Relaxed structures from a DFT study of O at the coincidence interface of Rh(111) with N-terminated wurtzite AlN(000-1)

They can include metastable forms and reference structures, such as a clean host or a free molecule. Learned potentials proposed many of the starting structures, and made any amorphous part.

A periodic cell (Al36N36ORh83), relaxed in r2SCAN with the first 30 atoms held:
156
Lattice="8.0621 4.6547 0 -8.0621 4.6547 0 0 0 25.6194" pbc="T T T"
N -0.891 1.541 21.264
N -3.59 3.099 21.264
N 1.785 3.099 21.264
N -6.266 4.657 21.264
N -0.891 4.657 21.264
N 4.484 4.657 21.264
N -3.579 6.196 21.264
N 1.796 6.196 21.264
N -0.902 7.754 21.264
Al -2.676 1.566 21.894
Al 2.699 1.566 21.894
Al -0.02 3.099 21.894
Al 5.354 3.098 21.894
Al -2.676 4.632 21.894
Al 2.699 4.632 21.894
Al 0.011 6.221 21.894
Al 2.667 7.753 21.894
Al 0.012 9.287 21.894
Rh -1.791 3.099 24.238
Rh 3.584 3.099 24.238
Rh 0.897 7.754 24.238
Rh -0.451 0.773 24.287
Rh -4.474 3.101 24.287
Rh 0.9 3.101 24.287
Rh -5.821 5.422 24.287
Rh -3.138 5.429 24.287
Rh -0.447 5.422 24.287
Rh 2.237 5.428 24.287
Rh 4.928 5.422 24.287
Rh -1.787 7.756 24.287
Rh -3.122 2.308 0.845
Rh -0.441 2.344 0.846
Rh 2.253 2.31 0.843
Rh -1.812 4.65 0.846
Rh -7.186 4.65 0.844
Rh 3.563 4.65 0.845
Rh -3.129 6.998 0.842
Rh -0.436 6.963 0.847
Rh 2.246 6.999 0.846
Rh -4.479 4.653 0.856
Rh 0.896 4.651 0.858
Rh 6.27 4.651 0.86
Rh -1.785 1.551 3.034
Rh 0.896 1.551 3.029
Rh -5.826 3.885 3.034
Rh -3.137 3.873 3.033
Rh -0.452 3.883 3.035
Rh 2.238 3.871 3.033
Rh 4.924 3.881 3.034
Rh -4.472 6.205 3.035
Rh -1.791 6.205 3.029
Rh 0.901 6.205 3.034
Rh 3.583 6.207 3.028
Rh -0.449 8.528 3.035
Rh -0.451 0.774 5.242
Rh -4.48 3.099 5.226
Rh -1.792 3.104 5.229
Rh 0.897 3.1 5.231
Rh 3.58 3.104 5.231
Rh -5.826 5.429 5.231
Rh -3.134 5.431 5.231
Rh -0.443 5.428 5.242
Rh 2.24 5.435 5.228
Rh 4.923 5.433 5.23
Rh -1.792 7.756 5.228
Rh 0.897 7.758 5.231
Rh -3.142 2.339 7.42
Rh -0.45 2.336 7.418
Rh 2.24 2.333 7.435
Rh -7.152 4.665 7.429
Rh -4.478 4.67 7.446
Rh -1.795 4.668 7.429
Rh 0.891 4.661 7.428
Rh 3.586 4.659 7.42
Rh 6.278 4.668 7.427
Rh -3.132 6.986 7.414
Rh -0.449 6.999 7.419
Rh 2.241 6.989 7.429
Rh -1.757 1.549 9.62
Rh 0.88 1.572 9.639
Rh -3.156 3.839 9.611
Rh -5.832 3.913 9.623
Rh -0.467 3.923 9.618
Rh 2.219 3.877 9.608
Rh 4.931 3.935 9.594
Rh -1.774 6.232 9.633
Rh 0.93 6.199 9.622
Rh 3.576 6.191 9.643
Rh -4.443 6.271 9.601
Rh -0.462 8.517 9.616
O -4.252 6.81 11.514
Rh -1.804 3.101 11.716
Rh 0.903 7.739 11.722
Rh -0.365 0.609 11.831
Rh -4.61 3.072 11.806
Rh 0.729 3.093 11.806
Rh 2.358 5.223 11.795
Rh -0.375 5.514 11.81
Rh 4.984 5.556 11.806
Rh -2.013 7.795 11.803
Rh -3.02 5.284 11.863
Rh -5.788 5.641 11.872
N 0.019 3.088 13.835
N 2.675 4.658 13.81
N 8.051 4.655 13.848
N -0.012 6.178 13.825
N 5.363 6.175 13.829
N -2.655 7.747 13.831
N 2.702 7.735 13.826
N -2.696 4.659 13.855
N -5.408 6.161 13.892
Al -0.901 1.542 14.38
Al -3.584 3.086 14.377
Al 1.807 3.093 14.367
Al -6.277 4.624 14.395
Al -0.893 4.637 14.381
Al 4.469 4.621 14.353
Al -3.598 6.218 14.373
Al 1.788 6.188 14.37
Al -0.893 7.742 14.381
N -0.901 1.546 16.286
N -3.579 3.091 16.283
N 1.795 3.097 16.284
N -6.278 4.627 16.3
N -0.899 4.638 16.286
N 4.473 4.638 16.274
N -3.588 6.203 16.284
N 1.787 6.198 16.281
N -0.889 7.744 16.289
Al 0.003 3.093 16.869
Al -2.691 4.648 16.866
Al 2.686 4.645 16.866
Al -5.38 6.193 16.862
Al -0.001 6.193 16.871
Al 5.37 6.191 16.865
Al -2.687 7.749 16.865
Al 2.688 7.741 16.874
Al -0.004 9.298 16.874
N -0.001 3.095 18.772
N -2.688 4.647 18.77
N 2.688 4.647 18.771
N -5.376 6.198 18.769
N 0 6.198 18.773
N 5.374 6.198 18.77
N 2.688 7.747 18.775
N -2.688 7.751 18.77
N -0.002 9.301 18.776
Al -0.896 1.542 19.358
Al -3.585 3.095 19.358
Al 1.79 3.095 19.357
Al -6.27 4.648 19.357
Al -0.896 4.648 19.358
Al 4.48 4.649 19.358
Al -3.584 6.197 19.356
Al 1.793 6.195 19.36
Al -0.899 7.75 19.358

A periodic cell (Al36N36ORh83), relaxed in r2SCAN with the first 30 atoms held:
156
Lattice="8.0621 4.6547 0 -8.0621 4.6547 0 0 0 25.6194" pbc="T T T"
N -0.891 1.541 21.264
N -3.59 3.099 21.264
N 1.785 3.099 21.264
N -6.266 4.657 21.264
N -0.891 4.657 21.264
N 4.484 4.657 21.264
N -3.579 6.196 21.264
N 1.796 6.196 21.264
N -0.902 7.754 21.264
Al -2.676 1.566 21.894
Al 2.699 1.566 21.894
Al -0.02 3.099 21.894
Al 5.354 3.098 21.894
Al -2.676 4.632 21.894
Al 2.699 4.632 21.894
Al 0.011 6.221 21.894
Al 2.667 7.753 21.894
Al 0.012 9.287 21.894
Rh -1.791 3.099 24.238
Rh 3.584 3.099 24.238
Rh 0.897 7.754 24.238
Rh -0.451 0.773 24.287
Rh -4.474 3.101 24.287
Rh 0.9 3.101 24.287
Rh -5.821 5.422 24.287
Rh -3.138 5.429 24.287
Rh -0.447 5.422 24.287
Rh 2.237 5.428 24.287
Rh 4.928 5.422 24.287
Rh -1.787 7.756 24.287
Rh -3.083 2.306 0.841
Rh -0.402 2.34 0.844
Rh 2.292 2.304 0.845
Rh -7.149 4.646 0.847
Rh -1.772 4.646 0.843
Rh 3.602 4.646 0.848
Rh -3.089 6.994 0.848
Rh -0.396 6.96 0.846
Rh 2.285 6.994 0.848
Rh -4.439 4.646 0.859
Rh 0.933 4.647 0.855
Rh 6.309 4.649 0.858
Rh -1.712 1.547 3.034
Rh 0.968 1.545 3.03
Rh -5.756 3.875 3.035
Rh -3.065 3.866 3.034
Rh -0.381 3.878 3.036
Rh 2.306 3.868 3.035
Rh 4.994 3.878 3.035
Rh -4.401 6.199 3.036
Rh -1.718 6.202 3.03
Rh 0.972 6.2 3.034
Rh 3.657 6.2 3.029
Rh -0.379 8.522 3.036
Rh -0.347 0.773 5.234
Rh -4.374 3.095 5.229
Rh -1.691 3.096 5.235
Rh 0.998 3.091 5.232
Rh 3.687 3.093 5.229
Rh -5.717 5.42 5.235
Rh -3.036 5.426 5.223
Rh -0.351 5.424 5.23
Rh 2.341 5.421 5.228
Rh 5.024 5.423 5.236
Rh -1.689 7.752 5.238
Rh 0.995 7.755 5.238
Rh -2.988 2.328 7.432
Rh -0.311 2.315 7.437
Rh 2.371 2.321 7.422
Rh -7.033 4.641 7.419
Rh -4.335 4.638 7.438
Rh -1.642 4.638 7.443
Rh 3.733 4.648 7.419
Rh 6.411 4.641 7.433
Rh 1.035 4.651 7.419
Rh -2.999 6.958 7.422
Rh -0.313 6.968 7.436
Rh 2.384 6.965 7.404
Rh -1.598 1.531 9.645
Rh 1.059 1.526 9.626
Rh 2.445 3.842 9.588
Rh -5.671 3.901 9.593
Rh -0.222 3.878 9.595
Rh 5.086 3.902 9.614
Rh -4.296 6.178 9.617
Rh -1.656 6.188 9.633
Rh 1.108 6.209 9.607
Rh 3.763 6.206 9.621
Rh -0.3 8.485 9.644
Rh -2.953 3.834 9.663
O 0.478 3.791 11.464
Rh 3.786 3.067 11.717
Rh 1.086 7.794 11.726
Rh -0.28 0.628 11.827
Rh -4.447 3.088 11.78
Rh -2.91 5.254 11.836
Rh 2.498 5.282 11.782
Rh -5.63 5.519 11.767
Rh 5.128 5.647 11.84
Rh -1.73 7.745 11.786
Rh -0.23 5.607 11.872
Rh -1.213 3.028 11.989
N 2.543 1.555 13.769
N 5.276 3.099 13.767
N 2.549 4.654 13.803
N 2.58 7.754 13.772
N -0.252 3.085 13.906
N -2.836 4.699 13.877
N 7.943 4.683 13.867
N -0.118 6.168 13.896
N 5.231 6.172 13.881
Al 1.593 3.1 14.266
Al -1.051 1.523 14.45
Al -3.69 3.108 14.376
Al 4.342 4.627 14.365
Al -6.379 4.659 14.357
Al -1.058 4.66 14.441
Al -3.727 6.233 14.366
Al 1.688 6.201 14.371
Al -0.997 7.756 14.376
N 1.679 3.1 16.221
N -1 1.532 16.337
N -3.67 3.101 16.283
N -6.355 4.646 16.27
N 4.379 4.635 16.277
N -1.001 4.66 16.332
N -3.688 6.222 16.276
N 1.708 6.211 16.28
N -0.983 7.754 16.282
Al 2.586 1.562 16.849
Al 2.588 4.638 16.847
Al -0.095 3.098 16.866
Al 5.289 3.1 16.874
Al 7.983 4.644 16.878
Al -2.79 4.663 16.879
Al -0.081 6.206 16.875
Al 5.272 6.193 16.88
Al 2.606 7.757 16.871
N 2.632 1.554 18.759
N -0.05 3.099 18.772
N 5.326 3.099 18.773
N 2.633 4.645 18.758
N 8.017 4.645 18.777
N -2.746 4.654 18.778
N -0.046 6.207 18.776
N 5.316 6.201 18.779
N 2.637 7.755 18.772
Al -0.941 1.544 19.354
Al -3.633 3.1 19.363
Al 1.74 3.1 19.36
Al 4.429 4.65 19.359
Al -6.313 4.655 19.359
Al -0.942 4.654 19.354
Al -3.634 6.204 19.359
Al 1.749 6.199 19.357
Al -0.942 7.753 19.363

A periodic cell (Al36N36ORh84), relaxed in r2SCAN with the first 30 atoms held:
157
Lattice="8.0621 4.6547 0 -8.0621 4.6547 0 0 0 25.6194" pbc="T T T"
N -0.891 1.541 21.264
N -3.59 3.099 21.264
N 1.785 3.099 21.264
N -6.266 4.657 21.264
N -0.891 4.657 21.264
N 4.484 4.657 21.264
N -3.579 6.196 21.264
N 1.796 6.196 21.264
N -0.902 7.754 21.264
Al -2.676 1.566 21.894
Al 2.699 1.566 21.894
Al -0.02 3.099 21.894
Al 5.354 3.098 21.894
Al -2.676 4.632 21.894
Al 2.699 4.632 21.894
Al 0.011 6.221 21.894
Al 2.667 7.753 21.894
Al 0.012 9.287 21.894
Rh -1.791 3.099 24.238
Rh 3.584 3.099 24.238
Rh 0.897 7.754 24.238
Rh -0.451 0.773 24.287
Rh -4.474 3.101 24.287
Rh 0.9 3.101 24.287
Rh -5.821 5.422 24.287
Rh -3.138 5.429 24.287
Rh -0.447 5.422 24.287
Rh 2.237 5.428 24.287
Rh 4.928 5.422 24.287
Rh -1.787 7.756 24.287
Rh -3.128 2.315 0.837
Rh -0.446 2.35 0.834
Rh 2.248 2.315 0.837
Rh -7.192 4.655 0.837
Rh -4.484 4.658 0.849
Rh -1.818 4.655 0.837
Rh 3.559 4.657 0.836
Rh 6.265 4.658 0.849
Rh -3.134 7.004 0.838
Rh -0.44 6.969 0.837
Rh 2.241 7.004 0.837
Rh 0.891 4.659 0.85
Rh -1.794 1.563 3.019
Rh 0.889 1.562 3.013
Rh -5.837 3.897 3.015
Rh -3.146 3.883 3.022
Rh -0.46 3.896 3.018
Rh 2.231 3.887 3.017
Rh 4.915 3.895 3.022
Rh -4.481 6.217 3.02
Rh -1.801 6.215 3.011
Rh 0.893 6.218 3.022
Rh 3.573 6.218 3.018
Rh -0.459 8.539 3.02
Rh -0.453 0.792 5.204
Rh -4.496 3.122 5.207
Rh -1.807 3.124 5.21
Rh 0.883 3.123 5.194
Rh 3.57 3.121 5.209
Rh -5.831 5.446 5.222
Rh -3.145 5.447 5.213
Rh 2.223 5.446 5.222
Rh -0.464 5.451 5.213
Rh 4.911 5.45 5.209
Rh -1.803 7.771 5.205
Rh 0.886 7.776 5.211
Rh -3.168 2.363 7.392
Rh -0.445 2.356 7.362
Rh 2.226 2.362 7.386
Rh -7.177 4.683 7.411
Rh -4.492 4.681 7.425
Rh -1.802 4.676 7.415
Rh 0.88 4.676 7.413
Rh 3.576 4.685 7.405
Rh 6.256 4.664 7.385
Rh -3.152 7.004 7.391
Rh -0.467 7.007 7.398
Rh 2.217 7.006 7.398
Rh -1.786 1.596 9.421
Rh 0.887 1.584 9.609
Rh -5.855 3.934 9.606
Rh -3.156 3.886 9.634
Rh -0.486 3.938 9.614
Rh 2.192 3.888 9.584
Rh 4.907 3.938 9.582
Rh -4.483 6.25 9.575
Rh -1.804 6.246 9.595
Rh 0.9 6.21 9.587
Rh 3.543 6.249 9.609
Rh -0.478 8.54 9.603
O -1.628 1.724 11.371
Rh 3.558 3.165 11.684
Rh -3.189 5.519 11.704
Rh 0.904 7.688 11.689
Rh -4.632 3.138 11.812
Rh 0.775 3.124 11.806
Rh 2.244 5.348 11.824
Rh -5.731 5.59 11.825
Rh -0.425 5.576 11.811
Rh -1.92 7.814 11.81
Rh -0.153 0.574 11.919
Rh 4.792 5.505 11.882
Rh -1.902 3.457 12.136
N -2.64 4.601 13.807
N -2.645 7.726 13.845
N -5.336 3.081 13.86
N 0.011 3.068 13.853
N -8.042 4.646 13.921
N 2.67 4.641 13.851
N 5.354 6.134 13.912
N -5.364 6.154 13.862
N 0.002 6.174 13.852
Al -0.901 1.52 14.424
Al -3.58 3.05 14.422
Al 1.805 3.067 14.379
Al -6.244 4.618 14.41
Al -0.847 4.64 14.428
Al 4.469 4.596 14.405
Al -3.557 6.173 14.358
Al 1.801 6.193 14.39
Al -0.877 7.732 14.399
N -0.895 1.535 16.317
N -3.568 3.081 16.315
N 1.804 3.074 16.29
N -6.259 4.624 16.313
N -0.882 4.628 16.314
N 4.476 4.609 16.309
N -3.564 6.171 16.269
N 1.799 6.19 16.299
N -0.88 7.733 16.305
Al 0.015 3.077 16.891
Al -2.674 4.629 16.891
Al 2.688 4.629 16.881
Al -5.359 6.179 16.872
Al 0.013 6.188 16.891
Al 5.375 6.171 16.885
Al -2.676 7.724 16.879
Al 2.697 7.734 16.892
Al 0.01 9.288 16.885
N 0.007 3.087 18.784
N -2.68 4.639 18.783
N 2.69 4.638 18.779
N -5.364 6.192 18.773
N 0.007 6.192 18.785
N 5.378 6.188 18.782
N -2.683 7.737 18.777
N 2.693 7.741 18.786
N 0.006 9.294 18.782
Al -0.891 1.534 19.365
Al -3.58 3.086 19.366
Al 1.797 3.087 19.366
Al -6.263 4.643 19.363
Al -0.887 4.642 19.367
Al 4.483 4.638 19.363
Al -3.576 6.189 19.368
Al 1.798 6.189 19.368
Al -0.893 7.744 19.365

A periodic cell (Al36N36ORh84), relaxed in r2SCAN with the first 30 atoms held:
157
Lattice="8.0621 4.6547 0 -8.0621 4.6547 0 0 0 25.6194" pbc="T T T"
N -0.891 1.541 21.264
N -3.59 3.099 21.264
N 1.785 3.099 21.264
N -6.266 4.657 21.264
N -0.891 4.657 21.264
N 4.484 4.657 21.264
N -3.579 6.196 21.264
N 1.796 6.196 21.264
N -0.902 7.754 21.264
Al -2.676 1.566 21.894
Al 2.699 1.566 21.894
Al -0.02 3.099 21.894
Al 5.354 3.098 21.894
Al -2.676 4.632 21.894
Al 2.699 4.632 21.894
Al 0.011 6.221 21.894
Al 2.667 7.753 21.894
Al 0.012 9.287 21.894
Rh -1.791 3.099 24.238
Rh 3.584 3.099 24.238
Rh 0.897 7.754 24.238
Rh -0.451 0.773 24.287
Rh -4.474 3.101 24.287
Rh 0.9 3.101 24.287
Rh -5.821 5.422 24.287
Rh -3.138 5.429 24.287
Rh -0.447 5.422 24.287
Rh 2.237 5.428 24.287
Rh 4.928 5.422 24.287
Rh -1.787 7.756 24.287
Rh -3.124 2.306 0.837
Rh -0.442 2.341 0.837
Rh 2.251 2.306 0.836
Rh -7.188 4.647 0.836
Rh -4.48 4.649 0.849
Rh -1.813 4.647 0.836
Rh 0.894 4.65 0.848
Rh 3.562 4.647 0.837
Rh 6.269 4.649 0.848
Rh -3.129 6.996 0.837
Rh -0.437 6.961 0.837
Rh 2.245 6.996 0.838
Rh -1.786 1.548 3.02
Rh 0.895 1.547 3.016
Rh -5.828 3.879 3.021
Rh -3.14 3.87 3.017
Rh -0.452 3.878 3.02
Rh 2.237 3.867 3.02
Rh 4.925 3.88 3.017
Rh -4.474 6.202 3.019
Rh -1.792 6.202 3.013
Rh 0.901 6.199 3.017
Rh 3.582 6.202 3.013
Rh -0.45 8.524 3.019
Rh -0.451 0.77 5.213
Rh -4.48 3.097 5.208
Rh -1.795 3.1 5.203
Rh 0.894 3.099 5.214
Rh 3.583 3.097 5.203
Rh -5.824 5.425 5.213
Rh -3.134 5.426 5.212
Rh -0.453 5.428 5.211
Rh 2.238 5.427 5.208
Rh 4.923 5.425 5.208
Rh -1.795 7.749 5.211
Rh 0.892 7.751 5.203
Rh -3.145 2.325 7.388
Rh -0.462 2.323 7.385
Rh 2.243 2.332 7.386
Rh -7.164 4.639 7.385
Rh 6.267 4.643 7.416
Rh -4.475 4.651 7.417
Rh -1.793 4.652 7.396
Rh 0.889 4.654 7.417
Rh 3.587 4.654 7.388
Rh -3.135 6.975 7.395
Rh -0.454 6.976 7.396
Rh 2.239 6.969 7.387
Rh 0.892 1.546 9.484
Rh -1.776 1.527 9.574
Rh -3.145 3.844 9.593
Rh -5.819 3.899 9.573
Rh -0.477 3.91 9.594
Rh 2.212 3.866 9.573
Rh 4.902 3.894 9.593
Rh -4.438 6.205 9.594
Rh -1.796 6.201 9.643
Rh 0.921 6.21 9.593
Rh 3.58 6.2 9.598
Rh -0.468 8.488 9.593
O 0.892 1.545 11.473
Rh -1.767 3.004 11.683
Rh 3.483 3.12 11.684
Rh 0.958 7.823 11.683
Rh -4.542 3.059 11.81
Rh -2.969 5.234 11.84
Rh 2.298 5.394 11.808
Rh 4.92 5.494 11.809
Rh -0.371 5.668 11.839
Rh -2.048 7.699 11.841
Rh -0.67 0.486 11.922
Rh 0.756 3.428 11.923
Rh -5.472 5.377 11.923
N -5.356 3.092 13.847
N 2.681 4.668 13.846
N 5.36 6.187 13.846
N 0.018 3.113 13.882
N -2.693 4.668 13.876
N 8.038 4.658 13.881
N -5.373 6.177 13.882
N -0.015 6.188 13.876
N -2.67 7.747 13.877
Al -0.905 1.56 14.406
Al -3.578 3.1 14.392
Al 1.807 3.098 14.406
Al -6.28 4.634 14.406
Al 4.477 4.644 14.392
Al -0.901 4.651 14.412
Al -3.581 6.203 14.412
Al 1.786 6.204 14.391
Al -0.897 7.748 14.412
N -0.9 1.557 16.304
N -3.578 3.098 16.299
N 1.802 3.096 16.304
N -6.278 4.641 16.304
N -0.9 4.646 16.314
N 4.476 4.645 16.299
N -3.585 6.206 16.315
N 1.788 6.205 16.299
N -0.891 7.751 16.315
Al 0.004 3.102 16.886
Al -2.689 4.65 16.888
Al 2.688 4.653 16.883
Al 8.057 4.652 16.886
Al -5.374 6.196 16.886
Al 0 6.2 16.888
Al 5.371 6.201 16.883
Al 2.689 7.75 16.883
Al -2.687 7.753 16.888
N 0.002 3.098 18.782
N -2.688 4.648 18.785
N 2.688 4.65 18.781
N -5.375 6.2 18.782
N 0.002 6.202 18.785
N 5.375 6.202 18.781
N -2.688 7.754 18.785
N 2.687 7.753 18.78
N 0 9.306 18.782
Al -0.895 1.546 19.365
Al -3.585 3.098 19.365
Al 1.791 3.098 19.365
Al -6.27 4.651 19.365
Al -0.894 4.652 19.364
Al 4.48 4.652 19.366
Al -3.582 6.2 19.364
Al 1.793 6.2 19.365
Al -0.898 7.754 19.364

A periodic cell (Al36N36ORh84), relaxed in r2SCAN with the first 30 atoms held:
157
Lattice="8.0621 4.6547 0 -8.0621 4.6547 0 0 0 25.6194" pbc="T T T"
N -0.891 1.541 21.264
N -3.59 3.099 21.264
N 1.785 3.099 21.264
N -6.266 4.657 21.264
N -0.891 4.657 21.264
N 4.484 4.657 21.264
N -3.579 6.196 21.264
N 1.796 6.196 21.264
N -0.902 7.754 21.264
Al -2.676 1.566 21.894
Al 2.699 1.566 21.894
Al -0.02 3.099 21.894
Al 5.354 3.098 21.894
Al -2.676 4.632 21.894
Al 2.699 4.632 21.894
Al 0.011 6.221 21.894
Al 2.667 7.753 21.894
Al 0.012 9.287 21.894
Rh -1.791 3.099 24.238
Rh 3.584 3.099 24.238
Rh 0.897 7.754 24.238
Rh -0.451 0.773 24.287
Rh -4.474 3.101 24.287
Rh 0.9 3.101 24.287
Rh -5.821 5.422 24.287
Rh -3.138 5.429 24.287
Rh -0.447 5.422 24.287
Rh 2.237 5.428 24.287
Rh 4.928 5.422 24.287
Rh -1.787 7.756 24.287
Rh -3.125 2.304 0.836
Rh -0.443 2.339 0.834
Rh 2.251 2.305 0.836
Rh -7.189 4.644 0.833
Rh -4.481 4.648 0.848
Rh -1.815 4.644 0.836
Rh 0.895 4.647 0.848
Rh 3.561 4.645 0.836
Rh 6.269 4.647 0.847
Rh -3.13 6.994 0.836
Rh -0.437 6.958 0.836
Rh 2.245 6.994 0.836
Rh -1.786 1.543 3.016
Rh 0.891 1.542 3.009
Rh -5.836 3.88 3.012
Rh -3.139 3.865 3.018
Rh -0.453 3.871 3.015
Rh 2.235 3.865 3.019
Rh 4.926 3.878 3.015
Rh -4.476 6.198 3.019
Rh -1.794 6.198 3.012
Rh 0.9 6.199 3.017
Rh 3.581 6.198 3.014
Rh -0.453 8.521 3.017
Rh -0.449 0.764 5.211
Rh -4.494 3.097 5.197
Rh -1.802 3.092 5.204
Rh 0.896 3.092 5.205
Rh 3.589 3.096 5.199
Rh -5.824 5.423 5.206
Rh -3.137 5.42 5.211
Rh -0.453 5.408 5.197
Rh 2.239 5.419 5.211
Rh 4.919 5.424 5.208
Rh -1.795 7.742 5.21
Rh 0.891 7.742 5.205
Rh -3.171 2.337 7.368
Rh -0.451 2.308 7.383
Rh 2.259 2.334 7.366
Rh -7.166 4.642 7.392
Rh -4.493 4.649 7.411
Rh -1.789 4.633 7.399
Rh 0.893 4.631 7.409
Rh 3.594 4.646 7.401
Rh 6.269 4.642 7.411
Rh -0.455 6.939 7.364
Rh -3.129 6.968 7.399
Rh 2.226 6.966 7.396
Rh 1.084 1.649 9.54
Rh -1.98 1.66 9.51
Rh -0.459 8.282 9.54
Rh -5.841 3.887 9.612
Rh -3.194 3.881 9.592
Rh -0.46 3.89 9.614
Rh 2.25 3.88 9.599
Rh 4.911 3.886 9.612
Rh 0.929 6.144 9.586
Rh -4.421 6.196 9.599
Rh -1.81 6.151 9.626
Rh 3.54 6.198 9.622
O -0.461 0.761 10.248
Rh -1.812 3.092 11.705
Rh 3.583 3.073 11.711
Rh 0.905 7.71 11.716
Rh -4.596 3.082 11.817
Rh 0.759 3.063 11.84
Rh -3.089 5.314 11.821
Rh 2.294 5.305 11.819
Rh -5.776 5.506 11.833
Rh -0.392 5.497 11.81
Rh 4.993 5.509 11.836
Rh -1.914 7.732 11.846
Rh -0.351 0.575 12.165
N -5.355 3.101 13.839
N -2.699 4.675 13.844
N 2.678 4.671 13.844
N -0.011 6.194 13.833
N 0.016 3.099 13.866
N -5.389 6.187 13.852
N 5.37 6.189 13.859
N -2.661 7.754 13.863
N -0.008 0.012 14.088
Al -3.577 3.103 14.384
Al 1.797 3.102 14.392
Al -6.257 4.644 14.434
Al 4.478 4.647 14.392
Al -0.898 4.652 14.382
Al -3.59 6.212 14.389
Al 1.787 6.211 14.384
Al -0.893 7.741 14.441
Al -0.909 1.574 14.473
N -3.577 3.102 16.294
N 1.799 3.102 16.301
N -6.252 4.646 16.334
N -0.899 4.65 16.293
N 4.476 4.648 16.301
N -3.588 6.211 16.297
N 1.787 6.212 16.294
N -0.899 7.737 16.339
N -0.911 1.577 16.357
Al 0.005 3.114 16.896
Al -8.062 4.654 16.868
Al -2.689 4.656 16.877
Al 2.686 4.656 16.879
Al -5.371 6.206 16.892
Al 0 6.196 16.893
Al 5.363 6.206 16.898
Al -2.691 7.753 16.892
Al 2.695 7.752 16.891
N 2.69 1.553 18.788
N 0.003 3.107 18.791
N 5.37 3.101 18.788
N -2.687 4.652 18.778
N 2.688 4.653 18.779
N 0.003 6.2 18.788
N 5.369 6.204 18.791
N 2.69 7.751 18.787
N 0.001 9.306 18.779
Al -0.893 1.546 19.358
Al -3.585 3.102 19.367
Al 1.792 3.103 19.366
Al -6.27 4.653 19.359
Al -0.895 4.655 19.368
Al 4.478 4.653 19.367
Al -3.582 6.201 19.366
Al 1.794 6.2 19.366
Al -0.896 7.757 19.359
